Relaxed structures: I41md NbAs(101) on R-3m B6P(01-12)

3 cells of NbAs(101) on 2 of B6P(01-12), with [13-1] along [2-201]; the film is strained by +1.0% and −2.2% in the plane and +0.5% along its normal. The learned potential PET-MAD placed the film on the substrate, for up to three pairs of terminations. DFT then relaxed up to 6 Å on each side of the interface, with the rest of the substrate held and the rest of the film rigid, and the same atoms of each slab alone.

The interface (24 As, 120 B, 24 Nb and 20 P atoms), relaxed in r2SCAN+rVV10:
188
Lattice="5.2341 5.9723 0 -5.2341 5.9723 0 0 0 46.08" pbc="T T F"
B -1.315 2.99 7.1
B -1.316 8.962 7.1
B 0.073 2.178 7.213
B 0.073 3.8 7.216
B 0.073 8.15 7.213
B 0.073 9.772 7.216
P -2.464 5.973 7.462
P 2.77 5.973 7.462
B -1.387 4.459 7.975
B 3.847 4.459 7.975
B -1.388 7.489 7.971
B 3.846 7.489 7.971
B 1.209 2.989 8.301
B 1.209 8.961 8.301
B -2.341 2.987 8.469
B -2.341 8.96 8.469
B 0.225 1.544 8.787
B 0.223 4.431 8.79
B 0.225 7.517 8.787
B 0.223 10.403 8.79
P -3.961 5.973 9.11
P 1.273 5.973 9.11
B -1.255 2.048 9.677
B -1.258 3.923 9.68
B -1.255 8.02 9.677
B -1.258 9.895 9.68
B 0.233 2.986 9.803
B 0.233 8.958 9.803
B -3.167 5.973 10.836
B 2.067 5.973 10.836
B -1.69 5.028 10.938
B 3.544 5.028 10.938
B -1.688 6.916 10.938
B 3.546 6.916 10.938
P 1.085 2.984 11.52
P 1.085 8.957 11.52
B -3.154 4.577 11.871
B 2.08 4.577 11.871
B -3.154 7.367 11.871
B 2.08 7.367 11.871
B -0.613 5.972 12.156
B 4.621 5.972 12.156
B -4.128 5.972 12.355
B 1.106 5.972 12.355
B -1.587 4.577 12.64
B 3.647 4.577 12.64
B -1.587 7.367 12.64
B 3.647 7.367 12.64
P -0.596 2.986 12.993
P -0.595 8.958 12.993
B -3.058 5.035 13.577
B 2.176 5.035 13.577
B -3.058 6.91 13.577
B 2.176 6.91 13.577
B -1.563 5.972 13.689
B 3.671 5.972 13.689
B 0.229 2.986 14.713
B 0.229 8.958 14.713
B 1.724 2.049 14.825
B 1.724 3.924 14.825
B 1.724 8.021 14.825
B 1.724 9.896 14.825
P -0.739 5.972 15.41
P 4.496 5.972 15.41
B 0.253 1.591 15.762
B 0.253 4.381 15.762
B 0.253 7.564 15.762
B 0.253 10.353 15.762
B -2.44 2.986 16.047
B -2.44 8.958 16.047
B -0.721 2.986 16.247
B -0.721 8.958 16.247
B -3.414 4.381 16.531
B 1.82 4.381 16.531
B -3.414 7.564 16.531
B 1.82 7.564 16.531
P -2.422 5.972 16.884
P 2.812 5.972 16.884
B 0.349 2.049 17.468
B 0.349 3.924 17.468
B 0.349 8.021 17.468
B 0.349 9.896 17.468
B 1.845 2.986 17.58
B 1.845 8.958 17.58
B -1.598 5.972 18.605
B 3.636 5.972 18.605
B -0.103 0.937 18.716
B -0.103 5.035 18.716
B -0.103 6.91 18.716
B -0.103 11.007 18.716
P -2.565 2.986 19.301
P -2.565 8.958 19.301
B -1.574 4.577 19.654
B 3.66 4.577 19.654
B -1.574 7.367 19.654
B 3.66 7.367 19.654
B -4.267 5.972 19.938
B 0.967 5.972 19.938
B -2.548 5.972 20.138
B 2.686 5.972 20.138
B -0.007 1.395 20.422
B -0.007 4.577 20.422
B -0.007 7.367 20.422
B -0.007 10.55 20.422
P 0.977 8.959 20.744
P 0.988 2.987 20.801
B -1.482 5.034 21.357
B 3.759 5.029 21.378
B -1.484 6.909 21.379
B 3.757 6.904 21.353
B -5.212 5.976 21.467
B 0.015 5.963 21.461
B 1.794 8.959 22.44
B 1.803 2.992 22.547
B -1.947 3.904 22.589
B 3.299 8.021 22.583
B 3.304 3.933 22.675
B -1.948 8.009 22.667
P -4.4 5.987 23.188
P 0.846 5.957 23.163
B -3.425 4.375 23.49
B 1.803 7.561 23.461
B 1.836 4.402 23.615
B -3.422 7.562 23.604
B -0.891 2.976 23.846
B -0.884 8.943 23.877
B 0.819 8.945 23.94
B 0.828 3.003 24.051
B -1.874 4.327 24.3
B 3.356 7.553 24.277
B 3.429 4.394 24.408
B -1.855 7.547 24.412
P -0.868 5.896 24.614
P 4.427 6.041 24.708
B 1.844 8.023 25.096
B -3.352 3.84 25.159
B 1.842 2.174 25.331
B 1.935 3.888 25.302
B -1.863 2.909 25.463
B -1.781 8.955 25.49
As -3.754 5.152 26.683
As -0.156 5.572 26.731
Nb -0.159 1.277 26.952
As 3.177 5.604 27.066
Nb -2.063 7.25 27.102
Nb 1.572 7.54 27.249
Nb 1.51 3.949 27.834
Nb -1.863 3.903 27.968
Nb -0.325 9.864 28.027
As -3.74 7.566 29.005
As -0.278 7.548 29.069
As 3.39 7.575 29.061
As -3.705 4.316 29.864
As -0.195 4.347 29.877
As 3.219 4.314 29.912
Nb -1.987 6.185 30.44
Nb 1.518 6.207 30.44
Nb 5.022 6.156 30.468
Nb 1.496 2.938 31.282
Nb -1.957 2.972 31.268
Nb -0.233 8.934 31.267
As -3.72 6.573 32.379
As -0.231 6.573 32.379
As 3.259 6.573 32.379
As -0.23 3.354 33.189
As -1.974 9.327 33.189
As 1.515 9.327 33.189
Nb -1.975 5.205 33.778
Nb 1.514 5.205 33.778
Nb -0.23 11.177 33.778
Nb 1.516 1.992 34.601
Nb -0.229 7.964 34.601
Nb 3.26 7.964 34.601
As -3.723 5.59 35.676
As -0.233 5.59 35.676
As 3.256 5.59 35.676
As -0.229 2.37 36.574
As -1.973 8.342 36.574
As 1.516 8.342 36.574
Nb -1.975 4.278 37.143
Nb 1.515 4.279 37.143
Nb -0.23 10.251 37.143
Nb -3.716 6.861 37.825
Nb -0.227 6.861 37.825
Nb 3.263 6.861 37.825
As -3.734 4.707 39.097
As -0.244 4.707 39.097
As 3.245 4.707 39.097

The strained slab of I41md NbAs(101) alone (24 As and 24 Nb atoms), relaxed in r2SCAN+rVV10:
48
Lattice="5.2341 5.9723 0 -5.2341 5.9723 0 0 0 25.6" pbc="T T F"
As -4.119 5.122 6.51
As -0.63 5.121 6.509
As 2.86 5.121 6.509
Nb -0.63 0.926 7.202
Nb -2.374 6.898 7.203
Nb 1.114 6.898 7.203
Nb -2.375 3.845 7.964
Nb 1.115 3.845 7.964
Nb -0.63 9.818 7.964
As 1.115 1.472 9.001
As -0.63 7.444 9.001
As 2.86 7.444 9.001
As -0.63 4.207 9.865
As 2.86 4.207 9.865
As 1.115 10.179 9.865
Nb -2.375 6.061 10.398
Nb 1.115 6.061 10.398
Nb 4.604 6.061 10.398
Nb -2.374 2.818 11.228
Nb 1.115 2.818 11.228
Nb -0.63 8.791 11.228
As -4.12 6.441 12.344
As -0.63 6.441 12.344
As 2.859 6.441 12.344
As -0.629 3.222 13.154
As -2.374 9.194 13.154
As 1.115 9.194 13.154
Nb -2.375 5.073 13.742
Nb 1.115 5.073 13.742
Nb -0.63 11.045 13.742
Nb 1.116 1.86 14.566
Nb -0.629 7.832 14.566
Nb 2.861 7.832 14.566
As -4.122 5.458 15.64
As -0.633 5.458 15.64
As 2.857 5.458 15.64
As -0.628 2.238 16.539
As -2.373 8.21 16.539
As 1.116 8.21 16.539
Nb -2.374 4.146 17.107
Nb 1.115 4.146 17.107
Nb -0.63 10.119 17.107
Nb -4.116 6.729 17.789
Nb -0.626 6.729 17.789
Nb 2.863 6.729 17.789
As -0.644 4.575 19.062
As 2.845 4.575 19.062
As 1.101 10.547 19.062

The interface (24 As, 120 B, 24 Nb and 20 P atoms), relaxed in r2SCAN+rVV10:
188
Lattice="5.2341 5.9723 0 -5.2341 5.9723 0 0 0 44.8" pbc="T T F"
B -1.315 2.99 6.68
B -1.316 8.962 6.68
B 0.073 2.178 6.793
B 0.073 3.8 6.797
B 0.073 8.15 6.793
B 0.073 9.772 6.797
P -2.464 5.973 7.043
P 2.77 5.973 7.043
B -1.387 4.459 7.555
B 3.847 4.459 7.555
B -1.388 7.489 7.551
B 3.846 7.489 7.551
B 1.209 2.989 7.881
B 1.209 8.961 7.881
B -2.341 2.987 8.049
B -2.341 8.96 8.049
B 0.225 1.544 8.367
B 0.223 4.431 8.371
B 0.225 7.517 8.367
B 0.223 10.403 8.371
P -3.961 5.973 8.691
P 1.273 5.973 8.691
B -1.255 2.048 9.257
B -1.258 3.923 9.26
B -1.255 8.02 9.257
B -1.258 9.895 9.26
B 0.233 2.986 9.383
B 0.233 8.958 9.383
B -3.167 5.973 10.416
B 2.067 5.973 10.416
B -1.69 5.028 10.519
B 3.544 5.028 10.519
B -1.688 6.916 10.518
B 3.546 6.916 10.518
P 1.085 2.984 11.1
P 1.085 8.957 11.1
B -3.154 4.577 11.452
B 2.08 4.577 11.452
B -3.154 7.367 11.452
B 2.08 7.367 11.452
B -0.613 5.972 11.736
B 4.621 5.972 11.736
B -4.128 5.972 11.936
B 1.106 5.972 11.936
B -1.587 4.577 12.22
B 3.647 4.577 12.22
B -1.587 7.367 12.22
B 3.647 7.367 12.22
P -0.596 2.986 12.573
P -0.595 8.958 12.573
B -3.058 5.035 13.157
B 2.176 5.035 13.157
B -3.058 6.91 13.157
B 2.176 6.91 13.157
B -1.563 5.972 13.269
B 3.671 5.972 13.269
B 0.229 2.986 14.294
B 0.229 8.958 14.294
B 1.724 2.049 14.405
B 1.724 3.924 14.405
B 1.724 8.021 14.405
B 1.724 9.896 14.405
P -0.739 5.972 14.99
P 4.496 5.972 14.99
B 0.253 1.591 15.343
B 0.253 4.381 15.343
B 0.253 7.564 15.343
B 0.253 10.353 15.343
B -2.44 2.986 15.627
B -2.44 8.958 15.627
B -0.721 2.986 15.827
B -0.721 8.958 15.827
B -3.414 4.381 16.111
B 1.82 4.381 16.111
B -3.414 7.564 16.111
B 1.82 7.564 16.111
P -2.422 5.972 16.464
P 2.812 5.972 16.464
B 0.349 2.049 17.049
B 0.349 3.924 17.049
B 0.349 8.021 17.049
B 0.349 9.896 17.049
B 1.845 2.986 17.16
B 1.845 8.958 17.16
B -1.598 5.972 18.185
B 3.636 5.972 18.185
B -0.103 0.937 18.297
B -0.103 5.035 18.297
B -0.103 6.91 18.297
B -0.103 11.007 18.297
P -2.565 2.986 18.881
P -2.565 8.958 18.881
B -1.574 4.577 19.234
B 3.66 4.577 19.234
B -1.574 7.367 19.234
B 3.66 7.367 19.234
B -4.267 5.972 19.518
B 0.967 5.972 19.518
B -2.548 5.972 19.718
B 2.686 5.972 19.718
B -0.007 1.395 20.003
B -0.007 4.577 20.003
B -0.007 7.367 20.003
B -0.007 10.55 20.003
P 0.983 2.989 20.331
P 0.984 8.958 20.38
B 3.757 5.04 20.944
B -1.492 5.051 20.948
B -1.476 6.922 20.937
B 3.768 6.913 20.927
B 0.014 5.982 21.043
B -5.215 5.957 21.066
B 1.814 3.004 22.027
B 1.816 8.949 22.117
B -1.942 3.946 22.216
B 3.303 3.944 22.206
B -1.935 8.046 22.177
B 3.337 8.022 22.169
P 0.864 5.991 22.746
P -4.417 5.926 22.822
B -3.439 7.556 23.041
B 1.809 4.395 23.093
B 1.915 7.526 23.122
B -3.404 4.359 23.227
B -0.84 3.004 23.334
B 0.831 3.01 23.502
B -0.881 8.957 23.493
B 0.883 8.894 23.664
B 3.555 7.521 23.84
B -1.804 4.378 23.949
B 3.338 4.396 23.924
B -1.905 7.582 23.861
P -0.87 6.032 24.195
P 4.423 5.896 24.457
B 1.83 2.112 24.671
B 1.787 3.899 24.787
B 2.164 7.969 24.771
B -1.599 2.974 24.92
B 1.994 9.663 24.916
B -1.952 8.978 24.961
As -3.839 6.872 26.227
As -0.403 6.53 26.309
As 2.52 6.773 26.355
As -0.657 3.237 26.812
As 1.221 9.577 26.941
As -2.044 9.327 26.96
Nb 4.665 5.501 27.328
Nb 1.224 4.995 27.461
Nb -2.236 5.29 27.582
Nb 1.223 2.064 28.417
Nb -0.405 8.018 28.405
Nb 2.928 8.068 28.484
As 2.978 5.652 29.419
As -0.468 5.636 29.455
As -4.053 5.686 29.452
As -0.511 2.463 30.329
As -2.225 8.397 30.284
As 1.229 8.438 30.368
Nb -2.268 4.339 30.844
Nb 1.266 4.285 30.847
Nb -0.518 10.273 30.843
Nb -3.993 7.026 31.676
Nb -0.504 7.026 31.676
Nb 2.986 7.026 31.676
As -3.995 4.681 32.791
As -0.505 4.681 32.791
As 2.984 4.681 32.791
As -0.504 1.381 33.608
As -2.249 7.354 33.608
As 1.24 7.354 33.608
Nb -2.248 3.258 34.107
Nb 1.242 3.258 34.107
Nb -0.503 9.23 34.107
Nb -3.993 6.04 35.056
Nb -0.504 6.04 35.056
Nb 2.986 6.04 35.056
As -0.503 3.616 35.957
As 2.986 3.616 35.957
As 1.242 9.588 35.957
As -2.248 6.424 37.119
As 1.242 6.424 37.119
As 4.731 6.424 37.119
Nb 1.242 2.464 37.459
Nb -0.502 8.436 37.459
Nb 2.987 8.436 37.459
Nb -3.996 4.696 38.158
Nb -0.507 4.696 38.158
Nb 2.983 4.695 38.158

The strained slab of I41md NbAs(101) alone (24 As and 24 Nb atoms), relaxed in r2SCAN+rVV10:
48
Lattice="5.2341 5.9723 0 -5.2341 5.9723 0 0 0 25.6" pbc="T T F"
As -3.991 6.827 6.79
As -0.501 6.827 6.79
As 2.988 6.827 6.79
As -0.501 3.493 7.606
As 2.989 3.493 7.607
As 1.244 9.465 7.606
Nb -2.245 5.388 8.165
Nb 1.244 5.388 8.165
Nb -0.501 11.36 8.165
Nb 1.244 2.134 8.984
Nb -0.501 8.106 8.984
Nb 2.989 8.106 8.984
As -3.99 5.748 10.103
As -0.501 5.748 10.103
As 2.989 5.748 10.103
As -0.501 2.518 10.945
As -2.245 8.491 10.945
As 1.244 8.491 10.945
Nb -2.246 4.378 11.52
Nb 1.244 4.378 11.52
Nb -0.501 10.35 11.52
Nb -3.99 7.127 12.342
Nb -0.5 7.127 12.342
Nb 2.989 7.127 12.342
As -3.991 4.782 13.456
As -0.502 4.782 13.456
As 2.987 4.782 13.456
As -0.501 1.482 14.274
As -2.246 7.455 14.274
As 1.244 7.455 14.274
Nb -2.244 3.358 14.772
Nb 1.245 3.358 14.772
Nb -0.499 9.331 14.772
Nb -3.99 6.141 15.722
Nb -0.5 6.141 15.722
Nb 2.989 6.141 15.722
As -0.5 3.717 16.622
As 2.99 3.717 16.622
As 1.245 9.689 16.622
As -2.244 6.525 17.785
As 1.245 6.525 17.785
As 4.734 6.525 17.785
Nb -2.244 2.565 18.125
Nb 1.246 2.565 18.125
Nb -0.499 8.537 18.125
Nb -3.993 4.796 18.823
Nb -0.503 4.796 18.823
Nb 2.986 4.796 18.823
